Relaxed crystal structures

Bi4Te5S (R-3m), relaxed in optB86b-vdW:
{"group": "R-3m", "cell": {"a": 4.337, "c": 61.093}, "sites": [["Te", "3a", 0, 0, 0], ["S", "3b", 0, 0, 0.5], ["Te", "6c", 0, 0, 0.11], ["Bi", "6c", 0, 0, 0.1944], ["Bi", "6c", 0, 0, 0.2993], ["Te", "6c", 0, 0, 0.3963]]}
